Relaxed surfaces of NbMo6S8 (P-1)

Miller indices refer to the conventional cell with roughly a = 6.6 Å, b = 6.7 Å, c = 12.9 Å, alpha = 89.3°, beta = 93.8°, gamma = 96.1°. A slab's termination, or an adsorbate's site, needn't be the most stable one. Unless it was free, the lattice is the bulk crystal's, which may come from another functional.

A (001) slab with C added as an adsorbate (1 C, 12 Mo, 2 Nb and 16 S atoms), relaxed in RPBE with the first 20 atoms held:
31
Lattice="6.657 0 0 -0.6943 6.7005 0 0 0 26.1052" pbc="T T F"
S 4.04 2.369 6.114
S 0.914 1.237 6.724
Mo 1.981 3.397 6.865
S 3.07 5.581 7.113
S -0.04 4.44 7.717
Mo 3.023 1.224 7.957
Mo 4.214 3.661 8.184
Mo 0.721 2.378 8.878
Mo 1.93 4.87 9.183
S 5.004 1.452 9.375
S 1.738 0.404 10.114
S 4.13 4.786 10.344
Mo 3.021 2.627 10.372
S 0.746 3.608 10.962
Nb 3.891 0.092 11.391
Nb 0.825 5.727 12.214
S 3.97 2.211 12.644
Mo 1.695 3.193 13.233
S 0.586 1.033 13.261
S 2.978 5.415 13.491
S -0.323 4.307 14.203
Mo 2.803 0.944 14.419
Mo 3.96 3.441 14.729
Mo 0.445 2.223 15.493
Mo 1.705 4.682 15.549
S 4.734 1.466 15.966
C 1.882 0.297 16.058
Mo 2.661 2.537 16.838
S 3.778 4.65 16.856
S 1.088 0.729 17.47
S 0.624 3.738 17.451

A (001) slab with C added as an adsorbate (1 C, 12 Mo, 2 Nb and 16 S atoms), relaxed in RPBE with the first 20 atoms held:
31
Lattice="6.657 0 0 -0.6943 6.7005 0 0 0 26.1052" pbc="T T F"
S 4.04 2.369 6.114
S 0.914 1.237 6.724
Mo 1.981 3.397 6.865
S 3.07 5.581 7.113
S -0.04 4.44 7.717
Mo 3.023 1.224 7.957
Mo 4.214 3.661 8.184
Mo 0.721 2.378 8.878
Mo 1.93 4.87 9.183
S 5.004 1.452 9.375
S 1.738 0.404 10.114
S 4.13 4.786 10.344
Mo 3.021 2.627 10.372
S 0.746 3.608 10.962
Nb 3.891 0.092 11.391
Nb 0.825 5.727 12.214
S 3.97 2.211 12.644
Mo 1.695 3.193 13.233
S 0.586 1.033 13.261
S 2.978 5.415 13.491
S -0.259 4.347 14.248
Mo 2.756 0.997 14.46
Mo 3.988 3.407 14.717
Mo 0.429 2.115 15.406
S 4.693 1.345 15.932
Mo 1.579 4.536 15.862
C 3.731 4.292 16.402
S 1.516 0.219 16.507
Mo 2.617 2.355 16.891
S 0.426 3.238 17.53
S 3.167 4.634 17.919

A (001) slab with O added as an adsorbate (12 Mo, 2 Nb, 1 O and 16 S atoms), relaxed in RPBE with the first 20 atoms held:
31
Lattice="6.657 0 0 -0.6943 6.7005 0 0 0 26.1052" pbc="T T F"
S 4.04 2.369 6.114
S 0.914 1.237 6.724
Mo 1.981 3.397 6.865
S 3.07 5.581 7.113
S -0.04 4.44 7.717
Mo 3.023 1.224 7.957
Mo 4.214 3.661 8.184
Mo 0.721 2.378 8.878
Mo 1.93 4.87 9.183
S 5.004 1.452 9.375
S 1.738 0.404 10.114
S 4.13 4.786 10.344
Mo 3.021 2.627 10.372
S 0.746 3.608 10.962
Nb 3.891 0.092 11.391
Nb 0.825 5.727 12.214
S 3.97 2.211 12.644
Mo 1.695 3.193 13.233
S 0.586 1.033 13.261
S 2.978 5.415 13.491
S -0.294 4.302 14.245
Mo 2.797 0.936 14.366
Mo 3.921 3.398 14.76
Mo 0.537 2.157 15.464
Mo 1.736 4.601 15.632
S 4.736 1.408 15.92
S 1.665 0.216 16.419
S 3.806 4.461 16.934
Mo 2.804 2.218 17.301
S 0.722 3.497 17.465
O 2.905 1.746 18.929

A (001) slab (12 Mo, 2 Nb and 16 S atoms), relaxed in RPBE with the first 20 atoms held:
30
Lattice="6.657 0 0 -0.6943 6.7005 0 0 0 26.1052" pbc="T T F"
S 4.04 2.369 6.114
S 0.914 1.237 6.724
Mo 1.981 3.397 6.865
S 3.07 5.581 7.113
S -0.04 4.44 7.717
Mo 3.023 1.224 7.957
Mo 4.214 3.661 8.184
Mo 0.721 2.378 8.878
Mo 1.93 4.87 9.183
S 5.004 1.452 9.375
S 1.738 0.404 10.114
S 4.13 4.786 10.344
Mo 3.021 2.627 10.372
S 0.746 3.608 10.962
Nb 3.891 0.092 11.391
Nb 0.825 5.727 12.214
S 3.97 2.211 12.644
Mo 1.695 3.193 13.233
S 0.586 1.033 13.261
S 2.978 5.415 13.491
S -0.286 4.364 14.233
Mo 2.787 0.947 14.421
Mo 3.993 3.438 14.728
Mo 0.503 2.16 15.421
Mo 1.695 4.595 15.651
S 4.757 1.377 15.889
S 1.649 0.235 16.492
Mo 2.736 2.419 16.743
S 3.807 4.576 16.884
S 0.679 3.447 17.495
